Relaxed crystal structures

ScSeCl (Pmmn), relaxed in r2SCAN+rVV10:
{"group": "Pmmn", "origin": 2, "cell": {"a": 3.742, "b": 5.349, "c": 7.398}, "sites": [["Sc", "2a", 0.25, 0.25, 0.1445], ["Se", "2b", 0.25, 0.75, 0.118], ["Cl", "2b", 0.25, 0.75, 0.6303]]}

ZrNCl (Pmmn), relaxed in r2SCAN+rVV10:
{"group": "Pmmn", "origin": 2, "cell": {"a": 3.536, "b": 4.118, "c": 8.095}, "sites": [["Zr", "2a", 0.25, 0.25, 0.1108], ["N", "2b", 0.25, 0.75, 0.0387], ["Cl", "2b", 0.25, 0.75, 0.6518]]}

ThNCl (P4/nmm), relaxed in r2SCAN+rVV10:
{"group": "P4/nmm", "origin": 2, "cell": {"a": 4.075, "c": 6.952}, "sites": [["Th", "2c", 0.25, 0.25, 0.1662], ["N", "2a", 0.75, 0.25, 0], ["Cl", "2c", 0.25, 0.25, 0.6221]]}

SrClF (P4/nmm), relaxed in r2SCAN+rVV10:
{"group": "P4/nmm", "origin": 2, "cell": {"a": 4.1, "c": 6.935}, "sites": [["Sr", "2c", 0.25, 0.25, 0.201], ["F", "2a", 0.75, 0.25, 0], ["Cl", "2c", 0.25, 0.25, 0.6452]]}

SrCCl (C2/m), relaxed in r2SCAN+rVV10:
{"group": "C2/m", "cell": {"a": 8.633, "b": 4.346, "c": 7.44, "beta": 90.89}, "sites": [["Sr", "4i", 0.6596, 0, 0.2131], ["C", "4i", 0.9284, 0, 0.0124], ["Cl", "4i", 0.3453, 0, 0.3636]]}

Sr2(O2)Cl2 (C2/m), relaxed in r2SCAN+rVV10:
{"group": "C2/m", "cell": {"a": 7.549, "b": 3.843, "c": 8.961, "beta": 95.36}, "sites": [["Sr", "4i", 0.6306, 0, 0.1671], ["O", "4i", 0.9198, 0, 0.0419], ["Cl", "4i", 0.3303, 0, 0.3421]]}

LaTeCl (Pmmn), relaxed in r2SCAN+rVV10:
{"group": "Pmmn", "origin": 2, "cell": {"a": 4.485, "b": 6.278, "c": 7.925}, "sites": [["La", "2a", 0.25, 0.25, 0.1796], ["Te", "2b", 0.25, 0.75, 0.1153], ["Cl", "2b", 0.25, 0.75, 0.6047]]}

GaTeCl (Pnnm), relaxed in r2SCAN+rVV10:
{"group": "Pnnm", "cell": {"a": 5.847, "b": 14.4, "c": 4.086}, "sites": [["Ga", "4g", 0.4832, 0.3125, 0], ["Te", "4g", 0.2583, 0.1545, 0], ["Cl", "4g", 0.2378, 0.4273, 0]]}

LaNCl (C2/m), relaxed in r2SCAN+rVV10:
{"group": "C2/m", "cell": {"a": 7.508, "b": 3.822, "c": 9.073, "beta": 94.13}, "sites": [["La", "4i", 0.6466, 0, 0.1507], ["N", "4i", 0.9171, 0, 0.0313], ["Cl", "4i", 0.335, 0, 0.3456]]}

LaNCl (C2/m), relaxed in r2SCAN+rVV10:
{"group": "C2/m", "cell": {"a": 6.339, "b": 5.053, "c": 7.538, "beta": 91.85}, "sites": [["La", "4i", 0.2972, 0, 0.1823], ["N", "4g", 0, 0.1513, 0], ["Cl", "4i", 0.7345, 0, 0.3705]]}

YSeCl (Pmmn), relaxed in r2SCAN+rVV10:
{"group": "Pmmn", "origin": 2, "cell": {"a": 4.042, "b": 5.61, "c": 7.551}, "sites": [["Y", "2a", 0.25, 0.25, 0.157], ["Se", "2b", 0.25, 0.75, 0.1121], ["Cl", "2b", 0.25, 0.75, 0.6138]]}

MgSiCl (P-3m1), relaxed in r2SCAN+rVV10:
{"group": "P-3m1", "cell": {"a": 3.796, "c": 11.487}, "sites": [["Si", "2d", "1/3", "2/3", 0.0354], ["Mg", "2d", "1/3", "2/3", 0.2577], ["Cl", "2d", "2/3", "1/3", 0.3673]]}

SrCCl (P-3m1), relaxed in r2SCAN+rVV10:
{"group": "P-3m1", "cell": {"a": 4.817, "c": 10.529}, "sites": [["C", "2c", 0, 0, 0.0591], ["Sr", "2c", 0, 0, 0.2846], ["Cl", "2d", "1/3", "2/3", 0.3775]]}

ZnSiCl (P-3m1), relaxed in r2SCAN+rVV10:
{"group": "P-3m1", "cell": {"a": 3.733, "c": 10.942}, "sites": [["Si", "2d", "1/3", "2/3", 0.0378], ["Zn", "2d", "1/3", "2/3", 0.2515], ["Cl", "2d", "2/3", "1/3", 0.3623]]}
